Relaxed structures: Cmmm Ta5B6(010) on F-43m AlSb(110)

8 cells of Ta5B6(010) on 3 of AlSb(110), with [100] along [001]; the film is strained by −0.4% and −1.8% in the plane and +0.7% along its normal. The learned potential PET-MAD placed the film on the substrate, for up to three pairs of terminations. DFT then relaxed up to 6 Å on each side of the interface, with the rest of the substrate held and the rest of the film rigid, and the same atoms of each slab alone.

The interface (33 Al, 96 B, 33 Sb and 80 Ta atoms), relaxed in r2SCAN+rVV10:
242
Lattice="0 6.1652 0 -13.0783 0 0 0 0 60.48" pbc="T T F"
Sb -10.903 1.735 7.551
Sb -6.543 1.735 7.551
Sb -2.184 1.735 7.551
Al -8.726 0.486 8.361
Al -4.366 0.486 8.361
Al -0.007 0.486 8.361
Al -10.896 3.056 9.879
Al -6.537 3.056 9.879
Al -2.177 3.056 9.879
Sb -13.076 4.606 10.017
Sb -8.717 4.606 10.017
Sb -4.357 4.606 10.017
Sb -10.897 1.57 12.132
Sb -6.538 1.57 12.132
Sb -2.178 1.57 12.132
Al -8.72 0.02 12.177
Al -4.36 0.02 12.177
Al -0.001 0.02 12.177
Al -10.899 3.083 14.334
Al -6.539 3.083 14.334
Al -2.18 3.083 14.334
Sb -8.719 4.624 14.334
Sb -4.359 4.624 14.334
Sb 0 4.624 14.334
Al -8.719 0 16.514
Al -4.359 0 16.514
Al 0 0 16.514
Sb -10.899 1.541 16.514
Sb -6.539 1.541 16.514
Sb -2.18 1.541 16.514
Al -10.899 3.083 18.694
Al -6.539 3.083 18.694
Al -2.18 3.083 18.694
Sb -8.719 4.624 18.694
Sb -4.359 4.624 18.694
Sb 0 4.624 18.694
Al -8.719 0 20.873
Al -4.359 0 20.873
Al 0 0 20.873
Sb -10.899 1.541 20.873
Sb -6.539 1.541 20.873
Sb -2.18 1.541 20.873
Al -10.899 3.083 23.053
Al -6.539 3.083 23.053
Al -2.18 3.083 23.053
Sb -8.719 4.624 23.053
Sb -4.359 4.624 23.053
Sb 0 4.624 23.053
Al -8.721 0.024 25.186
Sb -10.922 1.488 25.187
Sb -6.521 1.488 25.187
Sb -2.181 1.53 25.26
Al -4.32 6.114 25.262
Al -0.044 6.113 25.262
Al -10.848 3.182 27.205
Al -6.602 3.178 27.21
Sb -4.317 4.475 27.397
Sb -0.05 4.485 27.404
Sb -8.724 4.738 27.39
Al -2.182 2.842 27.605
Sb -10.861 1.689 29.415
Sb -6.582 1.671 29.409
Sb -2.191 0.846 29.563
Al -12.588 5.828 29.626
Al -4.86 5.807 29.62
Al -8.729 6.106 29.718
B -12.051 1.885 31.427
B -5.417 1.887 31.43
B -8.733 1.884 31.529
B -2.195 1.932 31.532
B -8.733 4.928 31.472
B -12.032 4.958 31.482
B -5.436 4.959 31.481
B -2.195 4.923 31.561
Ta -10.382 3.409 31.946
Ta -7.086 3.409 31.947
Ta -10.365 0.323 31.973
Ta -7.102 0.325 31.973
Ta -3.784 0.339 31.989
Ta -0.605 0.338 31.987
Ta -3.82 3.434 32.007
Ta -0.569 3.433 32.006
Ta -11.993 1.875 33.828
Ta -5.474 1.875 33.829
Ta -12.005 4.955 33.834
Ta -8.734 4.956 33.824
Ta -5.463 4.955 33.833
Ta -8.734 1.883 33.871
Ta -2.195 1.878 33.863
Ta -2.195 4.952 33.893
B -10.367 0.328 34.548
B -7.102 0.328 34.548
B -10.369 3.421 34.533
B -7.099 3.421 34.533
B -3.839 0.332 34.558
B -0.551 0.332 34.558
B -3.836 3.412 34.553
B -0.553 3.412 34.553
B -10.372 1.871 35.624
B -7.096 1.87 35.624
B -3.836 1.87 35.634
B -0.554 1.87 35.634
B -10.365 4.955 35.628
B -7.103 4.955 35.627
B -3.84 4.955 35.641
B -0.549 4.955 35.641
Ta -11.999 0.33 36.375
Ta -8.734 0.327 36.377
Ta -5.469 0.33 36.375
Ta -2.195 0.333 36.382
Ta -11.999 3.413 36.373
Ta -8.734 3.415 36.373
Ta -5.469 3.413 36.373
Ta -2.195 3.414 36.382
Ta -10.369 1.872 38.19
Ta -7.099 1.872 38.19
Ta -3.83 1.872 38.19
Ta -0.56 1.872 38.19
Ta -10.369 4.955 38.19
Ta -7.099 4.955 38.19
Ta -3.83 4.955 38.19
Ta -0.56 4.955 38.19
B -12.003 0.33 38.919
B -8.734 0.33 38.919
B -5.464 0.33 38.919
B -2.195 0.33 38.919
B -12.003 3.412 38.919
B -8.734 3.412 38.919
B -5.464 3.412 38.919
B -2.195 3.412 38.919
B -12.003 1.872 39.89
B -8.733 1.872 39.89
B -5.463 1.872 39.89
B -2.194 1.872 39.89
B -12.003 4.955 39.89
B -8.733 4.955 39.89
B -5.463 4.955 39.89
B -2.194 4.955 39.89
Ta -10.367 0.331 40.794
Ta -7.097 0.331 40.794
Ta -3.828 0.331 40.794
Ta -0.558 0.331 40.794
Ta -10.367 3.413 40.794
Ta -7.097 3.413 40.794
Ta -3.828 3.413 40.794
Ta -0.558 3.413 40.794
B -12.002 1.872 41.698
B -8.732 1.872 41.698
B -5.463 1.872 41.698
B -2.193 1.872 41.698
B -12.002 4.955 41.698
B -8.732 4.955 41.698
B -5.463 4.955 41.698
B -2.193 4.955 41.698
B -12.003 0.331 42.669
B -8.734 0.331 42.669
B -5.464 0.331 42.669
B -2.195 0.331 42.669
B -12.003 3.414 42.669
B -8.734 3.414 42.669
B -5.464 3.414 42.669
B -2.195 3.414 42.669
Ta -10.368 1.872 43.399
Ta -7.099 1.872 43.399
Ta -3.829 1.872 43.399
Ta -0.56 1.872 43.399
Ta -10.368 4.955 43.399
Ta -7.099 4.955 43.399
Ta -3.829 4.955 43.399
Ta -0.56 4.955 43.399
Ta -12.003 0.331 45.216
Ta -8.734 0.331 45.216
Ta -5.464 0.331 45.216
Ta -2.195 0.331 45.216
Ta -12.003 3.414 45.216
Ta -8.734 3.414 45.216
Ta -5.464 3.414 45.216
Ta -2.195 3.414 45.216
B -10.369 1.872 45.96
B -7.099 1.872 45.96
B -3.829 1.872 45.96
B -0.56 1.872 45.96
B -10.369 4.954 45.96
B -7.099 4.954 45.96
B -3.829 4.954 45.96
B -0.56 4.954 45.96
B -10.368 0.331 47.008
B -7.099 0.331 47.008
B -3.829 0.331 47.008
B -0.559 0.331 47.008
B -10.368 3.413 47.008
B -7.099 3.413 47.008
B -3.829 3.413 47.008
B -0.559 3.413 47.008
Ta -12.003 1.872 47.753
Ta -8.733 1.872 47.753
Ta -5.464 1.872 47.753
Ta -2.194 1.872 47.753
Ta -12.003 4.954 47.753
Ta -8.733 4.954 47.753
Ta -5.464 4.954 47.753
Ta -2.194 4.954 47.753
Ta -10.372 0.33 49.573
Ta -7.102 0.33 49.573
Ta -3.833 0.33 49.573
Ta -0.563 0.33 49.573
Ta -10.372 3.412 49.573
Ta -7.102 3.412 49.573
Ta -3.833 3.412 49.573
Ta -0.563 3.412 49.573
B -12.006 1.871 50.308
B -8.736 1.871 50.308
B -5.467 1.871 50.308
B -2.197 1.871 50.308
B -12.006 4.953 50.308
B -8.736 4.953 50.308
B -5.467 4.953 50.308
B -2.197 4.953 50.308
B -12.005 0.33 51.261
B -8.736 0.33 51.261
B -5.466 0.33 51.261
B -2.196 0.33 51.261
B -12.005 3.412 51.261
B -8.736 3.412 51.261
B -5.466 3.412 51.261
B -2.196 3.412 51.261
Ta -10.372 1.871 52.239
Ta -7.102 1.871 52.239
Ta -3.832 1.871 52.239
Ta -0.563 1.871 52.239
Ta -10.372 4.953 52.239
Ta -7.102 4.953 52.239
Ta -3.832 4.953 52.239
Ta -0.563 4.953 52.239
B -12.004 0.332 52.989
B -8.734 0.332 52.989
B -5.465 0.332 52.989
B -2.195 0.332 52.989
B -12.004 3.415 52.989
B -8.734 3.415 52.989
B -5.465 3.415 52.989
B -2.195 3.415 52.989

The strained slab of Cmmm Ta5B6(010) alone (96 B and 80 Ta atoms), relaxed in r2SCAN+rVV10:
176
Lattice="0 6.1652 0 -13.0783 0 0 0 0 34.56" pbc="T T F"
B -12.005 1.791 6.492
B -8.735 1.791 6.492
B -5.466 1.791 6.492
B -2.196 1.791 6.492
B -12.005 4.873 6.492
B -8.735 4.873 6.492
B -5.466 4.873 6.492
B -2.196 4.873 6.492
Ta -10.37 0.25 6.927
Ta -7.101 0.25 6.927
Ta -3.831 0.25 6.927
Ta -0.562 0.249 6.927
Ta -10.37 3.332 6.927
Ta -7.101 3.332 6.927
Ta -3.831 3.332 6.927
Ta -0.562 3.332 6.927
Ta -12.006 1.791 8.847
Ta -8.736 1.791 8.847
Ta -5.466 1.791 8.847
Ta -2.197 1.791 8.847
Ta -12.006 4.873 8.847
Ta -8.736 4.874 8.847
Ta -5.466 4.874 8.847
Ta -2.197 4.873 8.847
B -10.371 0.25 9.532
B -7.101 0.25 9.532
B -3.832 0.25 9.532
B -0.562 0.25 9.532
B -10.371 3.332 9.532
B -7.101 3.332 9.532
B -3.832 3.332 9.532
B -0.562 3.332 9.532
B -10.371 1.791 10.618
B -7.101 1.791 10.618
B -3.832 1.791 10.618
B -0.562 1.791 10.618
B -10.371 4.874 10.618
B -7.101 4.874 10.618
B -3.832 4.874 10.618
B -0.562 4.874 10.618
Ta -12.006 0.25 11.364
Ta -8.736 0.25 11.364
Ta -5.466 0.25 11.364
Ta -2.197 0.25 11.365
Ta -12.006 3.332 11.364
Ta -8.736 3.332 11.364
Ta -5.466 3.332 11.364
Ta -2.197 3.332 11.364
Ta -10.371 1.791 13.182
Ta -7.101 1.791 13.182
Ta -3.832 1.791 13.182
Ta -0.562 1.791 13.182
Ta -10.371 4.874 13.182
Ta -7.101 4.874 13.182
Ta -3.832 4.874 13.182
Ta -0.562 4.874 13.182
B -12.005 0.249 13.911
B -8.736 0.249 13.911
B -5.466 0.249 13.911
B -2.197 0.249 13.911
B -12.005 3.332 13.911
B -8.736 3.332 13.911
B -5.466 3.332 13.911
B -2.197 3.332 13.911
B -12.005 1.791 14.883
B -8.735 1.791 14.883
B -5.465 1.791 14.883
B -2.196 1.791 14.883
B -12.005 4.874 14.883
B -8.735 4.874 14.883
B -5.465 4.874 14.883
B -2.196 4.874 14.883
Ta -10.369 0.25 15.786
Ta -7.099 0.25 15.786
Ta -3.829 0.25 15.786
Ta -0.56 0.25 15.786
Ta -10.369 3.333 15.786
Ta -7.099 3.333 15.786
Ta -3.829 3.333 15.786
Ta -0.56 3.333 15.786
B -12.004 1.791 16.69
B -8.734 1.791 16.69
B -5.465 1.791 16.69
B -2.195 1.791 16.69
B -12.004 4.874 16.69
B -8.734 4.874 16.69
B -5.465 4.874 16.69
B -2.195 4.874 16.69
B -12.005 0.251 17.662
B -8.736 0.251 17.662
B -5.466 0.251 17.662
B -2.196 0.251 17.662
B -12.005 3.333 17.662
B -8.736 3.333 17.662
B -5.466 3.333 17.662
B -2.196 3.333 17.662
Ta -10.37 1.791 18.391
Ta -7.101 1.791 18.391
Ta -3.831 1.791 18.391
Ta -0.562 1.791 18.391
Ta -10.37 4.874 18.391
Ta -7.101 4.874 18.391
Ta -3.831 4.874 18.391
Ta -0.562 4.874 18.391
Ta -12.005 0.251 20.208
Ta -8.736 0.251 20.208
Ta -5.466 0.251 20.208
Ta -2.197 0.251 20.208
Ta -12.005 3.333 20.208
Ta -8.736 3.333 20.208
Ta -5.466 3.333 20.208
Ta -2.197 3.333 20.208
B -10.371 1.791 20.953
B -7.101 1.791 20.953
B -3.832 1.791 20.953
B -0.562 1.791 20.953
B -10.371 4.874 20.953
B -7.101 4.874 20.953
B -3.832 4.874 20.953
B -0.562 4.874 20.953
B -10.37 0.25 22.001
B -7.101 0.25 22.001
B -3.831 0.25 22.001
B -0.561 0.25 22.001
B -10.37 3.333 22.001
B -7.101 3.333 22.001
B -3.831 3.333 22.001
B -0.561 3.333 22.001
Ta -12.005 1.791 22.745
Ta -8.735 1.791 22.745
Ta -5.466 1.791 22.745
Ta -2.196 1.791 22.745
Ta -12.005 4.874 22.745
Ta -8.735 4.874 22.745
Ta -5.466 4.874 22.745
Ta -2.196 4.874 22.745
Ta -10.374 0.249 24.565
Ta -7.104 0.249 24.565
Ta -3.835 0.249 24.565
Ta -0.565 0.249 24.565
Ta -10.374 3.332 24.565
Ta -7.104 3.332 24.565
Ta -3.835 3.332 24.565
Ta -0.565 3.332 24.565
B -12.008 1.79 25.3
B -8.738 1.79 25.3
B -5.469 1.79 25.3
B -2.199 1.79 25.3
B -12.008 4.872 25.3
B -8.738 4.872 25.3
B -5.469 4.872 25.3
B -2.199 4.872 25.3
B -12.007 0.249 26.254
B -8.738 0.249 26.254
B -5.468 0.249 26.254
B -2.198 0.249 26.254
B -12.007 3.332 26.254
B -8.738 3.332 26.254
B -5.468 3.332 26.254
B -2.198 3.332 26.254
Ta -10.374 1.79 27.231
Ta -7.104 1.79 27.231
Ta -3.834 1.79 27.231
Ta -0.565 1.79 27.231
Ta -10.374 4.873 27.231
Ta -7.104 4.873 27.231
Ta -3.834 4.873 27.231
Ta -0.565 4.873 27.231
B -12.006 0.252 27.981
B -8.736 0.252 27.981
B -5.467 0.252 27.981
B -2.197 0.252 27.981
B -12.006 3.334 27.981
B -8.736 3.334 27.981
B -5.467 3.334 27.981
B -2.197 3.334 27.981
